Relaxed structures: amorphous As36Sb20Ge14Te30

A learned potential made each cell by melting and quenching, and DFT then relaxed it at 0 K.

A cell of the glass, with its volume free (36 As, 14 Ge, 20 Sb and 30 Te atoms), relaxed in r2SCAN+rVV10:
100
Lattice="14.4165 0 0 0 14.4165 0 0 0 14.4165" pbc="T T T"
As 5.929 7.919 0.002
Sb 13.016 0.602 0.176
As 4.054 13.92 0.49
Te 13.215 3.38 0.728
Ge 3.228 10.152 0.773
Te 6.659 12.238 0.771
Sb 10.258 0.793 1.102
Ge 4.047 2.613 1.221
As 7.016 6.041 1.166
Sb 2.132 6.055 1.389
As 1.05 10.898 1.715
Te 11.238 8.982 1.757
Sb 13.474 7.269 1.919
As 5.085 9.136 2.002
Te 7.34 2.653 2.419
Te 10.088 12.676 2.414
Sb 10.312 5.203 2.673
As 12.717 12.578 2.671
As 8.505 7.277 2.807
As 1.24 0.26 2.884
As 5.411 5.535 2.988
As 3.788 7.389 3.117
As 0.464 9.147 3.358
Te 11.27 1.932 3.499
As 0.252 2.529 3.503
Te 2.553 3.832 3.466
As 3.926 12.325 3.523
Ge 6.378 12.689 3.503
Ge 12.649 10.255 3.577
Te 3.635 0.484 4.038
Te 7.79 10.487 4.012
Ge 7.242 0.658 4.199
Te 12.655 5.795 4.243
Ge 8.428 4.241 4.301
As 7.101 6.322 4.644
As 12.736 13.409 4.995
As 0.748 13.623 5.126
Sb 9.62 0.654 5.469
Sb 5.173 8.883 5.674
Te 3.264 11.013 5.713
As 6.135 2.225 5.828
Te 10.13 8.063 5.815
As 0.544 1.533 5.913
Te 1.527 6.268 6.199
Te 12.772 11.025 6.184
As 8.458 2.95 6.387
Sb 8.969 10.526 6.611
Sb 13.955 8.174 6.944
Te 6.916 13.013 6.998
Te 11.631 3.566 7.464
Sb 12.966 1.063 7.65
Sb 2.448 2.456 7.64
Te 5.519 5.425 7.666
Sb 3.517 7.547 7.743
Ge 10.221 6.271 7.785
As 6.916 9.259 7.754
Ge 5.956 0.849 7.87
As 3.637 0.086 7.993
Sb 0.334 12.272 8.249
Sb 5.425 11.253 8.721
Te 1.223 9.603 8.762
As 12.461 7.041 8.956
Sb 13.888 4.723 9.084
Te 12.198 11.981 9.354
As 9.257 0.251 9.456
Te 0.561 1.69 9.626
Ge 6.587 6.468 9.845
As 9.038 6.752 9.962
As 9.238 9.176 9.964
As 6.995 1.075 10.127
Sb 4.067 3.801 10.08
Sb 8.172 3.445 10.175
As 9.044 12.351 10.372
Te 3.465 13.954 10.539
Te 2.171 5.802 10.575
Te 5.123 8.449 10.79
As 6.691 12.043 10.987
As 13.078 8.073 11.146
As 12.639 4.11 11.394
As 6.208 4.689 11.493
Ge 7.347 9.711 11.53
Ge 10.259 0.623 11.738
Ge 12.871 12.606 11.804
As 12.719 0.64 11.919
Ge 10.881 9.095 11.88
Ge 3.804 1.763 12.006
Te 0.936 11.857 12.199
Te 9.21 2.808 12.75
As 12.703 6.176 12.72
As 9.291 12.984 12.763
Sb 0.43 4.436 12.864
Te 9.685 7.296 13.478
Te 2.294 8.279 13.534
Sb 11.256 11.331 13.525
Te 5.825 0.953 13.568
As 4.461 11.777 13.745
Te 2.063 1.205 13.945
As 7.97 9.287 13.947
Sb 14.336 9.841 13.909
Te 4.055 4.863 14.127

A cell of the glass, with its volume free (36 As, 14 Ge, 20 Sb and 30 Te atoms), relaxed in r2SCAN+rVV10:
100
Lattice="14.5839 0 0 0 14.5839 0 0 0 14.5839" pbc="T T T"
As 7.987 0.941 0.345
Te 5.09 10.53 0.283
Te 14.421 13.921 0.368
Ge 5.669 7.961 0.493
Te 1.666 3.331 0.678
Sb 2.029 12.117 0.818
Te 10.843 13.618 0.773
Te 3.777 14.333 1.055
Te 13.766 9.98 1.269
As 8.265 13.283 1.395
As 13.804 6.423 1.537
Sb 11.7 8.074 1.529
As 6.087 1.988 1.636
Te 6.981 4.463 1.556
Te 8.016 8.143 1.579
As 4.144 6.744 2.1
As 2.607 8.707 2.164
As 10.269 5.326 2.467
Sb 12.684 12.475 2.606
Te 12.599 2.517 2.912
Sb 3.369 3.371 2.909
As 9.98 2.914 3.039
Ge 0.324 8.106 3.005
Sb 5.464 11.114 3.038
Ge 12.594 5.141 3.233
Sb 2.506 0.681 3.462
Ge 6.615 8.784 3.676
Te 1.502 11.899 3.659
Te 8.618 14.07 3.933
Ge 6.739 1.364 3.972
Te 10.455 10.942 3.999
Ge 7.076 5.197 4.074
As 3.257 10.006 4.14
As 5.193 6.88 4.335
Ge 11.382 8.394 4.316
As 9.223 6.521 4.355
Te 1.504 4.909 4.502
Te 4.701 0.155 5.116
As 12.702 14.348 5.272
As 9.755 2.929 5.511
Sb 13.795 8.285 5.48
As 7.266 3.211 5.572
As 13.085 5.616 5.575
Sb 8.125 9.108 5.841
Sb 13.432 2.179 6.361
Sb 10.463 5.393 6.421
As 10.49 14.226 6.423
Ge 11.01 11.821 6.472
Te 13.628 12.189 6.576
Te 1.577 1.504 6.905
Ge 1.91 4.111 6.988
Te 6.134 10.885 6.982
Te 2.982 7.567 7.051
Te 7.183 7.025 7.512
As 4.063 5.175 7.629
As 10.129 10.162 8.094
As 2.796 13.172 8.33
Te 5.14 2.369 8.484
As 11.937 2.258 8.594
Te 0.024 4.934 8.599
Te 2.444 10.609 8.583
Sb 5.092 8.673 8.657
Ge 8.155 11.652 8.706
Sb 11.407 14.289 9.046
Sb 8.454 14.47 9.215
Te 11.727 7.235 9.385
As 13.385 10.436 9.595
As 0.768 13.93 9.633
Te 8.486 4.648 9.866
As 4.744 13.225 9.853
As 3.884 5.92 9.97
Ge 7.308 2.299 10.098
As 11.114 11.337 10.084
Sb 13.927 2.432 10.346
Sb 1.499 7.142 10.311
Ge 4.296 0.989 10.53
As 9.529 7.83 10.794
As 10.248 3.206 11.15
As 14.573 12.041 11.06
Te 7.512 10.86 11.184
Ge 2.19 10.977 11.19
As 12.997 8.619 11.269
As 3.193 4.051 11.461
Sb 12.528 4.662 11.579
Sb 2.002 0.341 11.795
As 10.778 9.676 11.926
Sb 8.679 13.406 11.903
Te 12.175 0.413 11.977
As 3.666 12.753 12.032
As 5.874 1.979 12.13
As 1.022 5.156 12.076
Te 2.801 8.831 12.396
Te 5.962 6.716 12.796
Ge 12.877 12.618 13.027
Te 10.064 6.84 13.189
As 6.541 14.472 13.201
Sb 9.645 4.005 13.619
As 4.37 4.761 13.587
Te 12.368 3.583 14.2
Sb 2.095 6.008 14.374

A cell of the glass, with its volume free (36 As, 14 Ge, 20 Sb and 30 Te atoms), relaxed in r2SCAN+rVV10:
100
Lattice="14.4426 0 0 0 14.4426 0 0 0 14.4426" pbc="T T T"
Ge 0.29 13.297 0.215
Sb 5.039 5.919 0.278
Te 1.345 8.011 0.293
Ge 11.062 0.132 0.369
Sb 10.088 4.196 0.934
Sb 11.985 8.534 0.937
Te 5.181 8.711 0.995
As 9.418 1.677 1.421
Te 2.521 12.658 1.394
Te 2.234 2.369 1.468
Te 5.971 0.606 1.678
As 13.002 14.063 1.879
Te 9.349 8.428 2.05
As 12.141 11.804 2.446
Te 7.104 4.721 2.55
Sb 2.251 9.816 2.501
Sb 13.174 6.477 2.657
Te 12.087 3.808 2.767
Sb 3.373 5.895 2.794
Te 5.744 12.01 3.018
Sb 8.554 12.647 3.101
Sb 1.173 4.209 3.442
Te 14.032 10.064 3.385
Sb 4.199 1.931 3.476
Ge 9.226 0.788 3.831
As 5.106 4.404 4.244
As 10.721 9.324 4.208
As 8.75 5.755 4.321
As 1.709 7.497 4.252
As 7.25 9.096 4.451
Ge 11.53 12.569 4.799
Sb 12.027 0.772 4.974
As 7.447 2.226 4.955
Sb 11.563 6.921 5.03
As 5.206 10.367 4.994
As 0.374 0.343 5.182
As 6.804 6.856 5.433
As 2.433 3.324 5.698
As 9.183 12.328 5.66
As 0.632 12.404 5.672
As 9.141 3.817 5.823
As 5.216 14.248 5.926
As 9.055 9.854 5.956
Te 3.3 7.549 6.309
As 13.052 3.761 6.368
Te 13.782 7.97 6.522
Ge 0.545 2.187 6.849
Te 12.845 11.557 6.783
As 7.138 0.899 7.043
Te 5.846 11.884 7.074
Ge 2.257 5.3 7.162
Ge 14.265 5.6 7.43
Te 11.109 0.526 7.664
As 3.714 0.708 7.715
As 7.676 6.974 7.739
As 7.871 4.492 7.829
Sb 2.171 12.484 7.91
As 5.459 2.53 8.013
Ge 11.821 2.911 8.322
Sb 11.017 8.461 8.437
As 5.337 7.111 8.686
Ge 5.219 9.655 8.903
Ge 9.921 4.308 9.145
Te 2.53 9.932 9.222
Sb 1.304 2.122 9.491
Te 2.986 4.531 9.528
Te 9.23 11.724 9.537
Te 0.112 13.337 9.603
As 13.525 5.532 9.82
Te 13.163 9.629 9.913
Te 4.536 13.801 9.915
As 11.156 6.256 9.962
As 8.984 9.191 10.1
Ge 5.788 1.626 10.335
As 13.324 3.131 10.282
As 8.195 1.057 10.652
As 5.764 7.287 11.143
Sb 11.64 11.64 11.337
Te 8.577 3.571 11.352
As 6.125 9.768 11.452
As 3.346 7.684 11.599
Ge 1.694 12.504 11.648
Sb 14.151 7.038 12.162
As 10.219 9.467 12.225
Te 11.796 1.034 12.525
Te 4.651 2.716 12.486
Te 1.181 0.548 12.838
Ge 7.701 0.107 12.906
Sb 11.583 3.868 12.88
Te 5.53 13.09 12.896
Sb 11.364 7.091 12.95
Sb 3.921 9.864 13.036
Te 14.089 11.166 13.283
As 2.749 6.145 13.418
Te 8.006 6.739 13.407
Sb 7.837 9.456 13.744
Te 14.183 4.631 13.779
Te 9.367 12.755 13.96
Ge 3.768 0.526 14.123
As 7.358 2.044 14.431

A cell of the glass, with its volume free (36 As, 14 Ge, 20 Sb and 30 Te atoms), relaxed in r2SCAN+rVV10:
100
Lattice="14.5031 0 0 0 14.5031 0 0 0 14.5031" pbc="T T T"
As 12.971 4.303 0.187
As 5.193 5.502 0.161
Sb 12.551 10.19 0.257
Te 7.978 1.975 0.645
Te 3.973 1.583 0.98
Ge 10.796 5.116 0.98
As 10.521 13.292 1.238
Te 12.028 0.908 1.349
Ge 1.335 1.371 1.446
Sb 8.144 8.354 1.386
As 1.593 5.633 1.473
Te 1.186 13.223 1.491
Te 10.871 7.645 1.678
Ge 3.551 8.6 1.734
Te 6.374 12.541 1.752
As 1.142 8.026 1.974
Ge 6.204 3.312 2.422
As 13.935 4.844 2.376
As 4.926 6.657 2.386
Sb 9.587 0.81 2.797
As 13.575 10.847 2.762
As 10.397 3.944 3.115
Sb 4.53 14.329 3.119
Ge 11.489 12.088 3.154
Te 8.098 5.17 3.266
As 3.172 5.213 3.367
Sb 14.317 2.483 3.648
Te 4.287 10.251 3.607
As 9.597 10.649 3.823
Ge 12.034 5.682 4.148
As 13.038 8.764 4.115
Te 6.42 1.51 4.415
Sb 7.463 8.321 4.738
As 2.033 6.929 4.797
Te 2.316 1.898 4.929
Te 11.84 13.773 5.109
As 11.039 9.443 5.411
Ge 3.829 8.473 5.528
As 8.571 12.148 5.529
As 13.713 4.401 5.571
As 9.896 7.236 5.566
Sb 0.838 12.648 5.728
As 0.215 9.124 5.973
As 6.869 10.5 6.223
Te 5.705 6.761 6.299
As 3.422 12.09 6.501
Sb 12.613 2.359 6.757
Te 9.115 3.596 6.764
Sb 0.829 0.785 7.095
Sb 10.783 11.983 7.131
Te 2.216 5.874 7.173
As 13.868 11.051 7.312
Sb 14.045 6.921 7.502
As 3.01 9.821 7.468
Te 4.512 3.148 7.642
Sb 8.084 1.163 7.682
Te 10.436 7.351 8.182
Sb 7.285 9.01 8.4
Te 3.271 13.354 8.814
Te 10.366 14.373 8.87
As 2.207 2.904 8.956
Sb 8.933 5.127 9.15
As 7.138 12.63 9.116
As 13.22 3.306 9.154
As 4.69 9.421 9.24
As 8.777 10.923 9.635
Sb 0.474 10.757 9.757
Ge 5.02 11.734 9.907
Ge 5.322 2.502 10.002
Te 0.32 7.953 10.083
Te 14.232 14.072 10.07
Ge 12.34 1.3 10.15
As 7.688 1.924 10.211
Sb 11.435 4.718 10.619
As 3.231 1.391 10.719
As 1.727 4.567 10.856
Sb 3.756 6.336 10.854
Sb 12.363 11.496 10.885
Ge 7.267 14.162 11.036
Te 5.813 4.51 11.549
Te 7.179 7.775 11.56
Te 11.391 8.819 11.595
Ge 8.946 9.698 11.847
Te 11.068 2.334 12.152
As 5.299 11.762 12.342
As 2.764 3.043 12.541
As 5.285 14.228 12.569
Te 9.15 13.554 12.724
Te 2.925 10.694 12.853
Te 13.926 6.094 13.024
Sb 1.098 13.339 13.129
Te 0.527 1.779 13.335
As 13.059 12.475 13.301
Te 9.221 5.003 13.426
As 3.401 6.795 13.526
Ge 7.323 6.713 13.968
Sb 0.361 8.62 13.993
As 4.531 8.94 14.01
Te 8.533 10.611 14.274
Ge 7.059 14.124 14.322

A cell of the glass, with its volume free (36 As, 14 Ge, 20 Sb and 30 Te atoms), relaxed in r2SCAN+rVV10:
100
Lattice="14.4921 0 0 0 14.4921 0 0 0 14.4921" pbc="T T T"
Ge 0.627 5.248 0.093
As 1.542 2.903 0.239
As 2.56 6.761 0.437
Te 4.052 11.618 0.442
Sb 10.852 13.799 0.498
Ge 14.141 1.383 0.602
As 1.21 8.832 0.566
Te 7.097 14.107 0.629
As 5.767 2.828 0.81
As 1.066 13.893 1.143
Ge 11.786 4.322 1.2
Sb 13.205 8.305 1.541
Te 12.125 11.508 1.647
Ge 5.58 5.133 1.683
Te 8.789 9.654 1.676
Sb 8.163 2.09 1.812
Te 9.408 5.145 1.906
As 13.653 5.716 2
Te 12.402 2.109 2.524
As 3.252 5.594 2.543
As 1.989 2.798 2.729
Ge 4.362 1.975 2.781
Sb 6.562 12.408 2.757
Te 4.748 9.113 2.884
Ge 7.245 8.291 3.307
Sb 14.423 13.272 3.495
Sb 10.302 10.854 3.777
Te 9.124 13.485 3.848
Ge 6.487 5.906 3.852
Te 0.813 8.595 3.921
Sb 2.054 11.191 3.946
Te 4.463 13.999 3.929
As 1.505 0.815 4.303
As 4.212 7.041 4.379
Sb 14.337 4.218 4.694
Te 11.392 7.291 4.693
Te 4.885 3.322 5.049
Ge 6.685 1.286 5.36
As 8.38 5.588 5.468
Te 7.134 9.668 5.574
As 14.144 1.749 5.686
As 10.982 1.903 5.849
Sb 13.319 8.837 5.933
Te 12.217 12.636 6.249
Sb 8.58 3.058 6.304
As 12.266 5.113 6.286
Te 1.58 5.554 6.499
Ge 9.943 14.119 6.453
Te 2.2 10.336 6.648
As 6.627 6.267 7.1
As 9.254 9.159 7.103
Te 2.272 14.182 7.186
Sb 4.572 11.59 7.423
As 13.866 6.604 7.487
As 0.78 2.101 7.861
Te 6.427 0.603 8.006
As 8.763 11.414 8.064
Sb 4.367 2.542 8.29
As 4.034 7.542 8.444
Sb 11.386 1.587 8.481
Ge 11.209 11.67 8.455
Ge 8.334 7.33 8.566
Ge 14.313 14.398 8.645
As 6.341 4.429 8.715
Te 13.201 3.687 8.819
Te 10.321 5.698 9.141
Te 11.952 9.225 9.085
As 5.243 9.602 9.14
Sb 8.929 3.208 9.223
As 3.681 13.324 9.284
As 1.937 7.561 9.738
Ge 5.282 6.105 10.138
Te 1.946 4.965 10.318
As 8.42 11.07 10.446
As 2.116 11.725 10.376
As 11.688 12.948 10.546
Te 0.897 0.858 10.966
Te 7.273 7.58 11.024
As 10.294 9.465 11.135
As 3.917 10.208 11.144
Te 4.479 2.362 11.2
As 9.307 13.276 11.168
Te 5.808 13.442 11.746
As 4.048 4.864 11.92
As 2.943 8.07 11.911
As 11.775 11.078 12.21
Sb 13.957 6.341 12.31
Ge 1.771 13.285 12.267
Te 7.49 3.725 12.565
As 0.691 8.765 12.654
Sb 5.918 10.9 12.887
Sb 12.877 0.187 13.057
Te 11.54 3.622 13.157
As 9.739 12.036 13.306
Sb 9.326 1.848 13.615
Sb 8.809 5.98 13.621
Te 11.837 7.705 13.579
Sb 3.817 14.213 13.746
As 14.456 12.582 13.817
Te 6.257 7.004 14.445

A cell of the glass, with its volume free (36 As, 14 Ge, 20 Sb and 30 Te atoms), relaxed in r2SCAN+rVV10:
100
Lattice="14.3624 0 0 0 14.3624 0 0 0 14.3624" pbc="T T T"
As 5.257 5.511 0.043
Te 10.874 6.383 0.143
As 2.372 9.837 0.141
As 5.707 14.042 0.449
As 11.585 14.303 0.604
As 2.288 6.009 1.044
Sb 1.071 0.451 1.063
Sb 11.476 2.608 1.056
Ge 5.808 3.344 1.247
As 8.394 6.096 1.181
Te 6.867 10.686 1.286
Te 11.003 10.722 1.459
Te 0.239 12.205 1.755
Sb 13.152 8.024 1.937
Te 0.044 5.495 2.236
Sb 3.215 8.29 2.221
As 8.03 3.85 2.3
Te 8.875 14.319 2.433
Sb 3.463 14.287 2.684
Sb 9.37 8.891 2.899
Te 3.971 2.716 3.038
Te 13.842 1.717 3.14
Te 11.203 5.295 3.746
Ge 6.929 11.626 3.733
Te 0.999 9.174 3.786
Sb 10.642 12.4 3.811
As 6.637 14.071 3.876
Sb 6.144 7.086 4.047
As 11.596 7.892 4.12
Ge 13.87 13.591 4.185
As 7.103 4.575 4.485
Te 3.571 5.861 4.521
Te 4.645 10.716 4.624
As 8.904 10.682 4.879
Te 2.067 14.223 5.149
Ge 8.073 1.276 5.365
As 14.169 4.195 5.504
Ge 9.267 5.272 5.452
Ge 1.87 7.477 5.727
Te 12.498 10.98 5.827
As 9.168 7.534 6.337
Sb 4.849 13.074 6.3
Te 12.397 0.55 6.515
As 1.832 3.135 6.502
Sb 6.508 8.112 6.742
Te 9.522 13.739 6.796
As 0.214 6.165 7.049
As 12.989 8.639 6.976
Te 5.947 1.821 7.072
Ge 12.578 3.093 7.107
Sb 1.447 10.949 7.206
Te 9.9 3.488 7.321
As 3.205 8.854 7.324
Te 5.543 5.608 7.747
Te 7.175 12.155 7.805
As 0.968 1.361 8.082
Ge 10.86 7.961 8.143
As 2.077 4.98 8.208
As 3.187 12.61 8.488
Sb 8.393 5.549 8.966
As 14.063 9.69 8.981
Sb 7.342 0.516 9.077
Sb 12.237 11.669 9.128
Te 9.788 10 9.235
As 13.544 2.545 9.315
As 2.343 7.844 9.412
As 2.661 2.413 9.635
As 4.686 10.95 9.573
Te 0.303 13.253 9.959
As 0.909 4.121 10.208
Te 11.068 6.144 10.175
Te 7.099 8.213 10.169
Sb 4.675 6.64 10.282
Te 7.585 3.385 10.605
As 2.874 9.823 10.863
Sb 10.862 0.479 10.972
As 5.582 0.343 11.072
Ge 3.2 0.836 11.46
Ge 5.495 12.346 11.472
Ge 1.2 11.554 11.714
Sb 10.312 3.259 11.763
Te 7.927 11.621 11.897
Te 11.668 11.688 12.087
Te 13.884 7.668 12.217
Ge 10.489 8.049 12.306
Te 3.682 4.482 12.522
Sb 13.152 0.258 12.728
As 3.851 8.605 12.799
Sb 7.711 8.177 12.929
As 2.347 13.363 12.951
Te 13.241 3.173 13.257
As 7.489 5.511 13.321
As 9.684 0.152 13.416
Sb 13.842 10.374 13.438
As 5.89 1.828 13.59
As 3.428 2.114 13.601
Ge 1.709 7.59 13.588
As 4.398 12.259 13.677
As 9.108 2.467 13.975
Ge 7.856 12.864 14.345
